Relaxed structures from a DFT study of N on O's site in amorphous InGaZnO4

They can include metastable forms and reference structures, such as a clean host or a free molecule. Learned potentials proposed many of the starting structures, and made any amorphous part.

A periodic cell (Ga24In24NO95Zn24, charge -1), relaxed in r2SCAN:
168
Lattice="12.855 0 0 0 12.855 0 0 0 12.855" pbc="T T T"
O 6.527 10.091 0.007
O 5.476 7.513 0.161
O 11.268 8.629 0.349
O 8.284 7.439 0.448
O 0.856 7.733 0.359
In 2.86 7.94 0.4
O 3.009 10.006 0.529
Zn 4.765 10.789 0.915
In 7.946 11.527 0.947
O 0.835 3.994 0.967
O 0.208 11.018 1.026
Ga 5.87 0.753 1.143
Zn 11.239 10.428 1.135
Zn 8.006 3.363 1.177
In 5.113 5.768 1.337
Ga 6.67 8.516 1.314
Zn 0.704 0.483 1.465
Ga 10.307 1.013 1.47
In 11.698 4.127 1.473
O 11.194 6.062 1.533
Zn 2.44 3.118 1.615
O 9.908 2.855 1.73
O 4.385 1.709 1.806
Zn 12.46 7.431 1.764
O 6.648 4.543 1.944
Zn 9.433 6.678 1.873
O 3.451 6.872 2.027
O 7.032 1.901 2.15
O 7.972 9.718 2.13
O 6.141 12.02 2.069
O 2.277 12.263 2.067
O 11.835 0.548 2.343
O 5.282 9.441 2.333
O 9.093 12.77 2.361
O 3.753 4.288 2.569
O 6.34 7.064 2.798
In 1.335 10.56 2.78
O 1.581 1.861 2.916
O 10.614 10.502 3.018
In 5.512 3.08 3.08
O 0.347 8.574 3.171
In 3.293 0.681 3.33
O 8.934 5.225 3.276
O 9.973 7.81 3.422
Ga 2.994 5.694 3.463
Ga 9.16 9.432 3.479
Zn 7.964 0.893 3.62
O 11.814 3.781 3.609
O 1.163 6.026 3.62
Zn 4.654 8.117 3.63
Ga 7.152 5.639 3.703
O 2.722 9.475 3.838
In 6.212 10.795 3.751
Zn 10.986 12.317 3.844
Zn 9.975 3.046 3.878
Zn 11.818 9.398 4.196
Ga 1.782 7.893 4.328
In 0.092 1.896 4.393
O 12.822 11.213 4.371
O 4.35 12.067 4.441
O 4.427 2.032 4.613
Ga 0.072 4.929 4.589
O 10.951 1.341 4.703
O 8.35 2.47 4.683
O 6.141 4.407 4.677
N 3.502 6.964 4.755
In 9.873 6.272 4.856
O 8.056 9.86 4.884
O 7.043 12.535 4.907
O 5.385 9.466 5.182
Zn 3.652 10.438 5.237
O 1.025 3.573 5.379
O 7.809 6.709 5.355
O 11.811 5.997 5.573
In 5.329 0.52 5.81
O 10.945 8.919 5.819
O 0.872 0.645 5.915
Zn 4.793 3.64 5.859
O 10.043 11.881 5.901
O 1.143 8.211 6.042
Ga 0.625 11.718 6.018
Zn 8.163 11.49 6.086
In 6.979 8.527 6.212
Zn 10.48 0.916 6.534
O 9.443 4.863 6.502
O 2.245 10.986 6.462
In 7.86 2.95 6.607
Zn 12.28 7.701 6.633
O 3.501 4.637 6.74
In 3.911 6.727 6.825
Ga 10.745 10.446 6.809
O 5.787 2.299 6.955
Ga 1.884 3.804 7.027
Ga 7.892 5.834 7.116
Ga 2.015 9.336 7.201
O 5.98 6.897 7.273
O 8.699 1.181 7.412
O 12.395 11.002 7.395
Zn 11.353 5.183 7.509
O 3.868 9.045 7.499
O 7.153 10.367 7.508
O 11.773 1.808 7.653
O 4.718 12.685 7.666
O 0.571 4.818 7.812
Zn 0.797 1.142 7.87
O 2.431 2.252 7.881
O 8.354 7.393 8.039
O 7.382 4.336 8.138
O 11.539 7.017 8.202
In 5.107 10.716 8.226
O 9.8 10.041 8.318
In 4.39 1.867 8.563
O 2.864 6.793 8.639
O 1.233 9.121 8.806
Zn 6.719 7.277 9.108
In 10.038 8.029 9.136
Ga 8.57 1.074 9.225
Ga 11.414 2.658 9.208
Ga 8.235 10.623 9.19
O 11.109 4.465 9.329
O 0.995 12.551 9.254
In 1.186 5.929 9.436
In 12.681 10.529 9.54
In 3.148 8.603 9.728
Zn 2.746 12.068 9.725
O 6.923 1.662 9.846
O 4.752 3.462 9.924
O 3.81 10.563 9.875
O 6.486 11.18 9.89
O 9.835 2.115 9.997
O 8.942 12.247 9.973
O 5.388 8.219 10.113
O 0.048 2.139 10.165
In 6.81 3.825 10.154
O 4.063 0.677 10.313
O 8.28 9.139 10.395
O 11.298 9.072 10.523
O 6.669 5.931 10.601
O 1.909 4.439 10.726
O 11.787 12.025 10.815
Ga 11.177 5.481 10.878
O 12.677 6.569 10.889
In 6.053 0.036 10.982
Ga 0.274 0.439 10.965
O 9.751 6.665 10.966
Zn 6.335 9.56 11.092
Ga 3.572 3.924 11.261
O 3.222 7.287 11.338
O 0.922 9.725 11.282
Ga 5.05 6.741 11.361
Ga 10.108 12.302 11.451
O 1.946 12.392 11.717
Zn 9.773 2.788 11.816
Ga 12.618 8.29 11.793
In 0.618 3.254 11.895
Zn 8.162 5.957 11.939
O 8.13 3.927 12.036
In 9.557 8.754 12.048
Ga 3.287 0.775 12.081
O 11.328 4.041 12.095
O 4.616 5.064 12.241
O 2.913 2.535 12.391
O 10.078 0.954 12.505
O 0.25 1.298 12.639
Ga 1.544 10.8 12.612
O 7.215 0.381 12.663
O 9.681 10.932 12.678
O 4.67 12.636 12.736

A periodic cell (Ga24In24NO95Zn24, charge -1), relaxed in HSE06:
168
Lattice="12.855 0 0 0 12.855 0 0 0 12.855" pbc="T T T"
O 6.518 10.089 0
O 5.503 7.499 0.161
O 0.846 7.701 0.333
O 11.263 8.623 0.333
O 8.305 7.433 0.425
In 2.834 7.933 0.381
O 3.019 9.985 0.507
Zn 4.771 10.772 0.897
In 7.939 11.509 0.943
O 0.805 3.969 0.968
O 0.218 10.978 1.046
Zn 11.232 10.426 1.129
Ga 5.875 0.741 1.153
Zn 7.996 3.376 1.188
In 5.105 5.777 1.331
Ga 6.675 8.518 1.305
Ga 10.269 0.997 1.446
Zn 0.682 0.484 1.48
In 11.681 4.127 1.477
Zn 2.412 3.122 1.634
O 11.206 6.055 1.601
O 9.913 2.846 1.731
O 4.383 1.69 1.815
Zn 12.482 7.424 1.762
O 6.609 4.538 1.939
Zn 9.446 6.711 1.874
O 3.442 6.872 1.998
O 8.008 9.685 2.076
O 6.15 12.012 2.077
O 2.252 12.258 2.089
O 7.01 1.912 2.156
O 11.79 0.489 2.282
O 5.305 9.45 2.337
O 9.054 12.773 2.341
O 3.73 4.295 2.574
O 6.318 7.057 2.795
In 1.312 10.567 2.808
O 1.576 1.848 2.945
O 10.6 10.501 3.017
In 5.481 3.084 3.066
O 8.898 5.263 3.245
O 0.346 8.574 3.184
In 3.295 0.672 3.32
Ga 2.982 5.715 3.447
O 9.968 7.823 3.455
Ga 9.143 9.436 3.47
Zn 7.935 0.889 3.616
O 11.835 3.761 3.61
O 1.158 6.031 3.627
Zn 4.652 8.124 3.621
Ga 7.13 5.639 3.695
O 2.707 9.482 3.833
In 6.176 10.813 3.763
Zn 11.032 12.309 3.828
Zn 10.04 2.952 3.89
Zn 11.793 9.389 4.181
Ga 1.778 7.905 4.342
O 12.817 11.218 4.391
O 4.336 12.076 4.447
In 0.152 1.912 4.465
O 4.424 2.026 4.606
Ga 0.061 4.937 4.581
O 11.032 1.308 4.71
O 8.406 2.433 4.705
O 6.15 4.383 4.662
N 3.492 6.973 4.745
In 9.848 6.243 4.834
O 8.017 9.866 4.852
O 7.014 12.54 4.919
O 5.373 9.471 5.176
Zn 3.636 10.439 5.234
O 1.019 3.604 5.408
O 7.799 6.715 5.36
O 11.784 5.989 5.559
In 5.31 0.528 5.811
O 10.958 8.958 5.828
O 0.909 0.631 5.946
Zn 4.802 3.636 5.857
O 10.024 11.886 5.932
Ga 0.62 11.713 6.039
O 1.149 8.198 6.062
Zn 8.149 11.478 6.069
In 6.956 8.529 6.198
Zn 10.485 0.915 6.541
O 9.424 4.856 6.481
O 2.229 10.964 6.457
In 7.861 2.955 6.598
Zn 12.259 7.705 6.611
O 3.51 4.651 6.724
In 3.906 6.733 6.805
Ga 10.748 10.463 6.828
O 5.782 2.293 6.96
Ga 1.899 3.834 7.044
Ga 7.907 5.838 7.109
Ga 2.018 9.327 7.217
O 5.958 6.921 7.251
O 8.715 1.225 7.425
O 12.39 11.02 7.425
Zn 11.37 5.203 7.512
O 3.875 9.066 7.503
O 7.135 10.356 7.505
O 11.792 1.811 7.652
O 4.712 12.69 7.659
O 0.602 4.848 7.841
Zn 0.818 1.145 7.894
O 2.445 2.279 7.891
O 7.37 4.341 8.119
O 8.334 7.38 8.054
O 11.491 7.037 8.174
In 5.114 10.735 8.227
O 9.776 10.032 8.307
In 4.386 1.863 8.568
O 2.875 6.81 8.624
O 1.269 9.155 8.836
Zn 6.683 7.243 9.086
In 10.019 8.037 9.131
Ga 8.582 1.087 9.23
Ga 11.425 2.655 9.203
Ga 8.235 10.631 9.189
O 11.115 4.458 9.312
O 1.016 12.554 9.277
In 1.241 5.923 9.467
In 12.691 10.529 9.56
In 3.191 8.603 9.712
Zn 2.762 12.055 9.764
O 6.945 1.669 9.867
O 4.758 3.443 9.938
O 3.838 10.556 9.873
O 6.497 11.204 9.885
O 9.852 2.12 9.992
O 8.955 12.254 9.956
In 6.809 3.824 10.138
O 5.4 8.21 10.123
O 0.046 2.141 10.176
O 4.081 0.678 10.321
O 8.291 9.162 10.405
O 11.294 9.072 10.506
O 6.657 5.91 10.593
O 1.92 4.43 10.754
Ga 11.19 5.488 10.846
O 11.791 12.034 10.81
O 12.685 6.577 10.852
O 9.764 6.665 10.946
In 6.064 0.047 10.989
Ga 0.283 0.437 10.967
Zn 6.352 9.57 11.076
Ga 3.583 3.909 11.28
O 3.235 7.303 11.329
O 0.893 9.74 11.306
Ga 5.058 6.742 11.368
Ga 10.11 12.303 11.442
O 1.963 12.382 11.733
Zn 9.779 2.804 11.803
Ga 12.607 8.29 11.781
In 0.611 3.251 11.899
Zn 8.172 5.957 11.912
O 8.129 3.927 12.032
In 9.561 8.756 12.042
Ga 3.296 0.772 12.089
O 11.336 4.064 12.087
O 4.603 5.075 12.245
O 2.93 2.528 12.404
O 10.068 0.959 12.485
O 0.288 1.295 12.63
Ga 1.548 10.796 12.63
O 7.209 0.362 12.671
O 9.68 10.939 12.669
O 4.679 12.641 12.74
